Relaxed structures from a DFT study of an extra O atom in amorphous Ti35Si22N43

They can include metastable forms, forms that only their symmetry keeps from distorting, and reference structures, such as a clean host or a free molecule. Many lattices were held, and may come from another functional. Learned potentials proposed many of the starting structures, and made any amorphous part.

A cell of the glass with one added O atom (50 N, 1 O, 26 Si and 40 Ti atoms), relaxed in r2SCAN:
117
Lattice="10.9218 0.0246 -0.2011 0.0218 11.1882 -0.069 -0.2009 -0.0712 10.9122" pbc="T T T"
Ti 9.275 5.053 -0.053
Ti 9.889 9.027 -0.076
N 9.421 7.16 0.029
Si 8.12 0.582 0.082
Ti 10.304 2.131 0.279
Ti 6.946 9.536 0.307
N 4.604 1.044 0.412
N 0.954 9.61 0.359
N 6.549 7.529 0.481
Ti 4.26 10.123 0.662
Ti 3.209 6.191 0.787
Ti 6.065 5.536 0.872
N 3.445 8.283 0.883
Si 1.074 -0.001 1.132
N 9.024 3.377 1.085
N 6.09 3.369 1.238
N 1.243 6.832 1.172
Si 1.77 8.45 1.354
N 3.127 3.055 1.49
Ti 6.258 1.109 1.651
Ti 8.222 7.394 1.67
Si 3.606 1.419 1.79
Si 1.441 3.204 1.911
N 9.253 9.266 1.872
N 5.85 10.24 1.888
N 2.62 0.015 1.976
N 10.778 0.628 2.002
Si 0.027 5.845 1.994
Ti 9.002 0.017 2.236
N 4.399 5.751 2.276
N 7.479 5.616 2.443
Ti 7.658 3.636 2.455
Ti 4.735 3.766 2.802
N 0.843 4.592 2.822
N 1.218 8.966 2.937
N 10.191 6.91 3.001
Si 10.443 8.658 3.016
N 7.772 1.445 3.13
N 4.64 1.63 3.158
N 6.985 8.036 3.423
Si 5.938 9.435 3.39
N 1.434 2.299 3.474
Ti 2.728 10.088 3.819
Ti 4.285 6.895 3.922
N 4.361 8.896 3.928
Si 7.105 6.369 3.952
Ti 0.623 0.541 4.144
N 6.386 3.512 4.105
Si 0.483 3.607 4.198
N 9.748 3.259 4.408
Ti 6.117 1.511 4.497
Si 8.824 1.798 4.45
N 3.7 4.005 4.53
N 9.69 8.747 4.603
N 6.565 10.47 4.718
Ti 3.077 2.038 4.756
Si 9.878 6.99 4.754
N 9.798 0.428 4.888
N 5.714 6.035 4.916
N 8.392 6.198 5.124
N 3.718 0.187 5.327
N 2.932 6.663 5.268
Ti 7.655 8.815 5.267
N 1.251 9.98 5.293
N 1.299 4.153 5.614
Ti 5.399 4.157 5.603
O 1.342 1.513 5.71
Si 2.806 4.958 5.654
Ti 4.827 9.699 5.872
N 7.998 1.969 5.963
N 0.222 6.802 6.059
Ti 1.74 8.109 6.053
Ti 10.395 10.052 6.065
N 5.167 2.232 6.219
Ti 8.652 4.119 6.179
N 5.928 8.166 6.306
Ti 2.063 0.009 6.7
Ti 10.167 1.667 6.657
Ti 7.663 11.141 6.698
Ti 7.01 6.499 6.849
Si 4.453 0.848 6.909
N 6.796 4.469 7.093
Ti 4.273 6.972 7.08
Si 0.513 3.793 7.158
N 3.735 4.94 7.163
N 5.788 11.022 7.417
Si 8.57 8.534 7.5
Ti 6.773 2.546 7.574
Si 0.358 6.064 7.614
N 0.313 0.282 7.817
Si 3.236 9.305 7.918
Si 9.16 5.661 8.244
Ti 6.035 9.066 8.237
Si 10.715 8.527 8.341
N 5.734 6.927 8.567
Si 9.387 3.318 8.729
Si 2.139 7.411 8.726
Ti 5.63 4.841 8.812
Si 3.256 0.942 8.896
Si 8.558 1.166 8.86
Ti 2.558 4.641 8.903
Ti 1.002 2.011 9.024
N 5.656 2.718 9.218
Si 8.202 10.039 9.196
N 2.833 2.651 9.305
Ti 1.175 10.453 9.253
Ti 5.647 0.509 9.629
Ti 7.488 6.985 9.691
N 5.1 9.669 9.999
N 7.101 5.026 10.186
Ti 0.174 6.541 10.197
Ti 4.684 7.641 10.225
N 4.14 5.122 10.344
Si 0.456 4.09 10.414
N 0.679 0.812 10.585
Ti 7.222 3.01 10.551
Ti 4.349 3.06 10.684

A cell of the glass with one added O atom (50 N, 1 O, 26 Si and 40 Ti atoms), relaxed in r2SCAN:
117
Lattice="11.4651 0.0231 -0.1139 0.0274 11.0748 -0.0716 -0.1102 -0.068 10.8842" pbc="T T T"
Ti 4.013 6.81 -0.07
N 7.237 4.995 0.027
N 1.685 0.343 0.059
N 4.079 3.112 0.086
Si 7.407 2.073 0.155
Si 6.594 6.638 0.158
N 7.107 9.823 0.188
Ti 10.72 8.028 0.506
N 4.652 0.171 0.606
Ti 2.68 4.348 0.719
Ti 2.948 1.564 0.861
Ti 5.608 4.19 0.872
Si 6.356 0.101 1.018
N 3.682 8.486 0.996
Ti 0.376 10.453 1.031
Si 9.527 2.222 1.103
Ti 8.145 8.413 1.176
Ti 8.759 5.187 1.319
N 9.752 9.966 1.347
N 1.467 2.877 1.498
N 3.991 5.691 1.699
Ti 0.046 4.236 1.931
N 9.493 6.985 1.924
Ti 2.145 7.585 2.031
N 0.478 8.595 2.136
Ti 5.308 7.404 2.224
Ti 3.657 10.147 2.156
N 9.126 1.407 2.703
N 6.41 0.12 2.777
N 3.147 1.064 2.753
Si 9.96 10.967 2.78
N 5.376 3.523 2.893
N 0.744 5.921 2.863
N 7.207 8.321 2.86
N 0.194 0.164 3.079
N 8.151 4.7 3.092
Ti 1.284 1.85 3.208
Si 4.425 4.952 3.204
Ti 10.888 7.334 3.316
Ti 4.932 1.603 3.374
Ti 9.349 3.166 3.495
N 4.779 9.113 3.467
Si 6.415 9.644 3.518
N 11.284 3.409 3.654
Ti 8.109 6.614 3.671
Ti 1.169 9.624 3.743
N 5.525 6.111 3.889
N 2.525 7.324 4.029
N 3.037 4.539 4.063
N 9.194 10.354 4.136
Si 1.846 5.749 4.188
Ti 7.789 0.712 4.382
Ti 6.741 3.954 4.354
Si 3.527 8.535 4.574
N 2.805 10.076 4.839
N 8.057 2.607 4.89
N 9.607 6.801 4.947
N 4.297 1.45 5.217
N 0.024 8.758 5.153
N 6.814 10.058 5.155
N 1.604 2.341 5.376
Si 0.361 3.565 5.38
O 7.16 7.377 5.411
Ti 8.601 9.038 5.405
Ti 4.833 10.549 5.391
Si 5.592 6.842 5.471
Ti 3.47 3.212 5.564
N 0.98 5.265 5.676
N 5.49 3.694 5.875
N 4.524 8.129 5.889
Ti 2.517 0.655 6.085
Ti 11.222 7.123 6.157
Si 11.236 9.849 6.432
N 10.652 3.244 6.452
Ti 8.445 6.339 6.614
Ti 8.678 2.66 6.726
Ti 5.555 1.876 6.813
Si 5.109 5.056 6.798
N 1.029 10.942 6.935
N 3.415 4.788 7.095
Si 9.318 0.108 7.178
Si 1.902 5.52 7.212
Ti 6.986 10.304 7.173
N 8.268 4.527 7.33
Ti 11.374 1.566 7.369
N 1.843 7.191 7.441
N 8.198 8.443 7.535
N 10.042 6.514 7.763
Ti 3.89 8.283 7.789
N 11.193 8.75 7.819
Si 4.518 10.952 7.912
Ti 10.225 4.543 8.006
Si 3.277 2.011 8.146
N 0.855 4.76 8.394
N 5.764 4.959 8.381
Si 9.649 8.089 8.429
N 5.517 9.598 8.608
Si 7.319 1.348 8.665
Si 1.166 8.068 8.772
Si 5.479 6.633 8.886
Ti 1.996 10.994 8.895
Si 1.387 3.118 8.979
Si 10.764 -0.034 9.239
Si 9.549 2.132 9.227
Ti 7.39 3.972 9.162
Ti 4.031 4.229 9.227
N 2.521 9.053 9.161
Ti 7.042 8.528 9.358
Ti 4.995 1.612 10.009
N 9.136 8.431 10.047
Si 0.858 5.528 10.06
N 2.636 5.494 10.052
N 0.495 7.236 10.139
Ti 4.216 9.59 10.207
Si 10.238 4.233 10.459
Ti 8.863 10.679 10.563
Ti 0.187 1.969 10.821

A cell of the glass with one added O atom (50 N, 1 O, 26 Si and 40 Ti atoms), relaxed in r2SCAN:
117
Lattice="11.0478 -0.1079 -0.0498 -0.1122 11.6351 0.0535 -0.0484 0.055 11.3222" pbc="T T T"
N 3.252 6.178 0.03
Si 8.088 5.807 0.061
N 8.728 0.778 0.221
N 3.918 10.247 0.182
Ti 5.873 3.289 0.496
N 8.182 7.504 0.478
Si 6.67 8.461 0.533
N 4.018 3.67 0.609
Si 10.806 4.689 0.701
N 5.158 1.247 0.971
Ti 3.241 1.944 1.02
N 9.101 4.821 1.115
Si 3.51 5.138 1.372
Si 0.335 6.964 1.382
Ti 9.821 8.831 1.365
Ti 9.59 0.588 1.893
Si 1.221 3.401 1.871
N 3.444 8.279 2.008
N 2.094 11.022 2.034
N 6.183 8.49 2.152
Ti 3.899 10.238 2.182
N 4.774 5.84 2.33
N 10.441 10.475 2.337
N 6.469 3.401 2.428
N 2.286 4.722 2.544
Ti 9.162 6.42 2.591
Si 4.853 7.528 2.565
Ti 1.611 8.742 2.631
Ti 5.409 1.64 2.836
N 9.73 2.295 2.841
N 8.217 -0.041 2.979
Ti 8.454 3.836 3.005
N 3.573 1.935 3.138
Si 0.762 11.393 3.114
Si 5.904 4.874 3.18
N 7.326 5.846 3.292
N 9.06 8.283 3.27
N 5.104 11.258 3.338
Si 0.294 1.992 3.661
Ti 0.842 5.755 3.722
Si 6.709 11.346 3.932
Ti 7.18 7.979 3.968
Ti 9.101 10.127 4.016
Ti 2.531 3.334 4.112
N 1.403 7.523 4.236
O 5.068 7.776 4.244
N 9.883 5.632 4.268
N 3.043 9.844 4.292
Ti 3.412 0.427 4.497
N 6.728 1.298 4.546
Ti 8.807 1.572 4.53
N 7.058 9.9 4.783
N 8.417 3.41 5.029
Ti 4.959 9.785 5.053
Si 1.496 10.267 5.086
Ti 7.941 5.318 5.188
Ti 9.677 7.612 5.166
Ti 3.193 7.819 5.156
N 1.239 4.322 5.31
Si 4.864 4.575 5.377
N 3.919 6.022 5.729
Si 5.729 1.367 5.942
N 7.737 7.292 5.877
N 9.645 9.6 5.922
N 4.714 11.527 6.002
Ti 10.635 5.028 6.106
Si 0.993 7.383 6.127
Ti 0.764 2.548 6.231
Si 3.695 2.622 6.445
Ti 5.641 7.079 6.357
Si 9.581 11.422 6.37
N 4.235 8.819 6.576
Ti 7.763 9.137 6.713
Ti 2.457 5.336 6.795
Si 1.48 0.099 6.928
Ti 8.471 3.043 7.056
N 6.925 1.449 7.213
N 10.518 3.386 7.234
Si 6.421 4.691 7.279
Ti 0.075 9.412 7.277
Ti 4.484 10.627 7.695
Ti 8.308 6.456 7.758
N 6.396 10.224 7.833
Si 7.511 11.564 7.757
Ti 3.296 7.885 8.04
Si -0.098 6.912 8.14
N 5.286 7.183 8.298
Ti 5.592 2.406 8.501
N 2.904 5.898 8.645
N 8.109 8.306 8.585
N 5.397 4.376 8.713
Si 2.146 10.178 8.739
Ti 2.869 1.06 8.95
Ti 10.2 4.395 8.992
N 4.711 0.525 9.072
Ti 6.221 8.646 9.135
N 8.167 0.214 9.267
N 8.918 2.986 9.295
Ti 7.339 4.243 9.529
N 8.741 5.775 9.754
Ti 4.719 5.992 9.802
Ti 9.442 7.853 9.932
Si 10.901 10.073 9.883
Si 8.19 1.702 10.122
Ti 1.667 6.055 10.123
N 6.596 2.394 10.262
N 0.379 4.603 10.485
N 2.414 1.182 10.786
N 5.434 7.796 10.813
Si 8.181 10.936 10.76
N 9.41 9.786 10.86
Ti 5.128 11.574 10.921
Si 1.01 8.463 10.999
N 6.702 10.118 11.074
N 6.512 5.093 11.175
Ti 3.535 8.277 11.223
Ti 1.969 10.959 11.323

A cell of the glass after its guest was taken out (50 N, 26 Si and 40 Ti atoms), relaxed in r2SCAN:
116
Lattice="11.0478 -0.1079 -0.0498 -0.1122 11.6351 0.0535 -0.0484 0.055 11.3222" pbc="T T T"
Si 8.078 5.811 0.085
N 8.722 0.777 0.236
N 3.906 10.236 0.188
Ti 5.85 3.295 0.488
N 8.137 7.499 0.538
N 3.997 3.665 0.624
Si 6.61 8.436 0.609
Si 10.8 4.695 0.687
N 5.158 1.251 0.956
Ti 3.234 1.935 1.032
N 9.099 4.812 1.129
Si 3.501 5.146 1.372
Si 0.312 6.973 1.357
Ti 9.784 8.827 1.366
Ti 9.614 0.566 1.891
Si 1.213 3.413 1.865
N 3.361 8.276 1.989
N 2.1 11.075 2.028
Ti 3.872 10.225 2.189
N 4.752 5.856 2.34
N 6.091 8.453 2.25
N 10.481 10.432 2.347
N 6.442 3.403 2.418
N 2.267 4.74 2.537
Ti 9.171 6.408 2.626
Ti 1.524 8.773 2.62
Ti 5.423 1.626 2.818
N 9.719 2.287 2.824
Si 4.72 7.543 2.769
Ti 8.413 3.804 2.968
N 8.126 11.563 3.021
N 3.598 1.94 3.146
Si 0.766 11.414 3.123
Si 5.894 4.89 3.169
N 7.348 5.807 3.291
N 9.059 8.27 3.309
N 5.12 11.241 3.307
Si 0.277 2.005 3.653
Ti 0.858 5.781 3.741
Ti 7.173 7.966 3.948
Si 6.725 11.325 3.917
Ti 9.119 10.121 4.035
Ti 2.52 3.32 4.083
N 1.355 7.578 4.228
N 9.922 5.653 4.309
N 3.029 9.857 4.271
Ti 3.431 0.404 4.482
N 6.739 1.277 4.527
Ti 8.811 1.566 4.52
N 7.07 9.879 4.774
N 8.411 3.406 4.998
Ti 3.242 7.821 5.022
Ti 4.983 9.744 4.981
Si 1.494 10.279 5.088
Ti 7.978 5.315 5.186
Ti 9.7 7.616 5.201
N 1.281 4.335 5.326
Si 4.928 4.589 5.373
N 4.013 6.074 5.633
Si 5.739 1.344 5.926
N 7.751 7.296 5.876
N 9.642 9.602 5.949
N 4.722 11.501 5.97
Ti 10.674 5.043 6.134
Si 1.062 7.442 6.118
Ti 0.777 2.55 6.219
Si 3.73 2.642 6.416
Ti 5.666 7.086 6.378
Si 9.569 11.425 6.393
N 4.254 8.789 6.515
Ti 2.515 5.381 6.722
Ti 7.769 9.134 6.731
Si 1.49 0.107 6.93
Ti 8.482 3.045 7.047
N 6.925 1.442 7.207
N 10.521 3.385 7.223
Si 6.454 4.701 7.285
Ti 0.081 9.432 7.293
Ti 4.489 10.587 7.641
Ti 8.351 6.455 7.772
N 6.395 10.206 7.849
Si 7.498 11.558 7.777
Ti 3.296 7.907 7.998
Si -0.088 6.925 8.117
N 5.261 7.234 8.315
Ti 5.608 2.414 8.49
N 2.91 5.909 8.606
N 8.103 8.291 8.598
N 5.407 4.39 8.712
Si 2.16 10.177 8.735
Ti 2.896 1.051 8.94
Ti 10.199 4.389 8.992
N 4.725 0.514 9.051
Ti 6.243 8.647 9.178
N 8.119 0.201 9.299
N 8.922 2.975 9.3
Ti 7.343 4.246 9.542
N 8.748 5.78 9.782
Ti 4.701 5.999 9.778
Si 10.881 10.097 9.89
Ti 9.464 7.841 9.956
Si 8.181 1.699 10.135
Ti 1.668 6.06 10.09
N 6.59 2.403 10.259
N 0.385 4.608 10.475
N 2.434 1.183 10.773
N 5.406 7.797 10.842
Si 8.153 10.928 10.797
N 9.393 9.784 10.869
Ti 5.111 11.567 10.918
Si 1 8.467 10.962
N 6.68 10.103 11.147
N 6.51 5.089 11.185
N 3.188 6.214 11.331
Ti 3.514 8.259 11.268
Ti 1.972 10.971 11.315

A cell of the glass after its guest was taken out (50 N, 26 Si and 40 Ti atoms), relaxed in r2SCAN:
116
Lattice="11.0478 -0.1079 -0.0498 -0.1122 11.6351 0.0535 -0.0484 0.055 11.3222" pbc="T T T"
Si 8.06 5.834 0.085
N 3.896 10.216 0.2
N 8.738 0.758 0.256
Ti 5.884 3.298 0.502
N 4.024 3.661 0.6
N 8.09 7.512 0.57
Si 6.57 8.448 0.643
Si 10.795 4.799 0.759
N 5.182 1.255 0.964
Ti 3.271 1.936 1.028
N 9.087 4.865 1.134
Si 0.358 7.197 1.142
Si 3.516 5.133 1.351
Ti 9.707 8.851 1.446
Si 1.186 3.389 1.836
Ti 9.59 0.579 1.927
N 3.297 8.269 1.982
N 2.07 11.088 1.985
Ti 3.828 10.21 2.196
N 4.737 5.855 2.344
N 6.031 8.466 2.28
N 6.467 3.418 2.43
N 10.448 10.45 2.371
N 2.275 4.704 2.484
Ti 9.152 6.424 2.586
Ti 5.429 1.637 2.83
Si 4.658 7.543 2.791
Ti 1.508 8.693 2.792
N 9.707 2.295 2.863
Ti 8.465 3.869 3.045
N 8.098 11.568 3.041
N 3.591 1.94 3.137
Si 0.757 11.422 3.098
Si 5.894 4.899 3.169
N 7.323 5.85 3.317
N 9.034 8.276 3.344
N 5.094 11.236 3.309
Ti 0.788 5.725 3.518
Si 0.277 2.017 3.667
Si 6.697 11.32 3.934
Ti 7.148 7.96 3.972
Ti 2.515 3.338 4.064
Ti 9.092 10.124 4.075
N 9.871 5.603 4.26
N 1.408 7.403 4.261
N 2.996 9.826 4.258
Ti 3.447 0.4 4.474
N 6.718 1.274 4.543
Ti 8.79 1.566 4.543
N 7.054 9.882 4.804
N 8.4 3.395 5.05
Ti 4.963 9.719 4.976
Ti 3.253 7.791 5.09
Si 1.471 10.301 5.08
Ti 7.951 5.318 5.211
Ti 9.687 7.592 5.217
N 1.262 4.369 5.289
Si 4.947 4.577 5.387
N 4.032 6.053 5.667
N 7.743 7.293 5.898
Si 5.74 1.335 5.954
N 9.638 9.582 5.975
N 4.699 11.499 5.979
Ti 10.673 5.046 6.103
Si 1.052 7.375 6.127
Ti 0.79 2.581 6.213
Si 3.736 2.638 6.409
Ti 5.67 7.079 6.423
Si 9.59 11.423 6.388
N 4.269 8.777 6.54
Ti 2.539 5.325 6.738
Ti 7.778 9.122 6.755
Si 1.301 0.111 6.94
Ti 8.507 3.039 7.066
N 6.949 1.423 7.216
N 10.549 3.408 7.235
Si 6.475 4.681 7.308
Ti 0.102 9.391 7.311
Ti 4.54 10.568 7.647
Ti 8.37 6.441 7.784
Si 7.536 11.552 7.796
N 6.434 10.197 7.877
Ti 3.257 7.889 8.033
Si -0.077 6.916 8.147
N 5.261 7.231 8.348
Ti 5.639 2.404 8.505
N 2.937 5.855 8.603
N 8.117 8.278 8.632
Si 2.21 10.274 8.636
N 5.421 4.371 8.723
Ti 2.93 1.068 8.882
N 4.762 0.517 9.037
Ti 10.216 4.389 9.021
Ti 6.251 8.638 9.206
N 8.156 0.185 9.32
N 8.957 2.964 9.324
Ti 7.373 4.24 9.556
N 8.759 5.788 9.799
Ti 4.709 5.981 9.784
Si 10.831 10.256 9.891
Ti 9.481 7.856 9.967
Si 1.226 8.546 10.032
Ti 1.673 6.031 10.071
Si 8.211 1.686 10.155
N 6.626 2.402 10.279
N 0.368 4.644 10.545
N 2.531 1.153 10.743
Si 8.162 10.908 10.823
N 5.375 7.817 10.863
N 9.427 9.761 10.903
Ti 5.079 11.569 10.918
N 6.501 5.101 11.173
N 6.679 10.105 11.169
N 3.181 6.214 11.33
Ti 3.488 8.237 11.268
Ti 1.98 10.984 11.277
